Relaxed structures: ZrS2 on ZrSe2

In the stack, the two sheets are strained by up to about 3% to share a cell.

The stack (S14Se14Zr14), relaxed in r2SCAN+rVV10:
42
Lattice="9.8894 0 0 -4.9447 8.5645 0 0 0 23.3554" pbc="T T F"
Se 4.239 0.816 6.973
Se 0.706 2.04 6.972
Se 7.064 3.263 6.973
Se 3.531 4.486 6.973
Se 0 5.71 6.974
Se -3.531 6.933 6.972
Se 2.825 8.156 6.972
Zr 0 0 8.564
Zr 6.357 1.223 8.566
Zr 2.825 2.448 8.567
Zr -0.706 3.67 8.568
Zr 5.651 4.894 8.567
Zr 2.119 6.117 8.569
Zr -1.413 7.341 8.568
Se 2.117 0.412 10.151
Se 8.473 1.629 10.157
Se 4.946 2.855 10.165
Se 1.412 4.078 10.163
Se -2.116 5.304 10.159
Se 4.241 6.522 10.15
Se 0.706 7.749 10.163
S 5.962 0.988 13.495
S -0.393 2.211 13.502
S 3.137 3.432 13.496
S 6.664 4.655 13.5
S 0.309 5.879 13.495
S 3.84 7.107 13.507
S -2.514 8.322 13.507
Zr 0.31 0.17 14.915
Zr 3.842 1.394 14.914
Zr 7.373 2.617 14.914
Zr 1.016 3.841 14.915
Zr 4.548 5.064 14.914
Zr -1.809 6.287 14.915
Zr 1.722 7.512 14.914
S 8.079 0.578 16.327
S 1.724 1.803 16.327
S 5.254 3.024 16.328
S -1.103 4.249 16.329
S 2.428 5.471 16.328
S 5.961 6.695 16.329
S -0.394 7.919 16.327
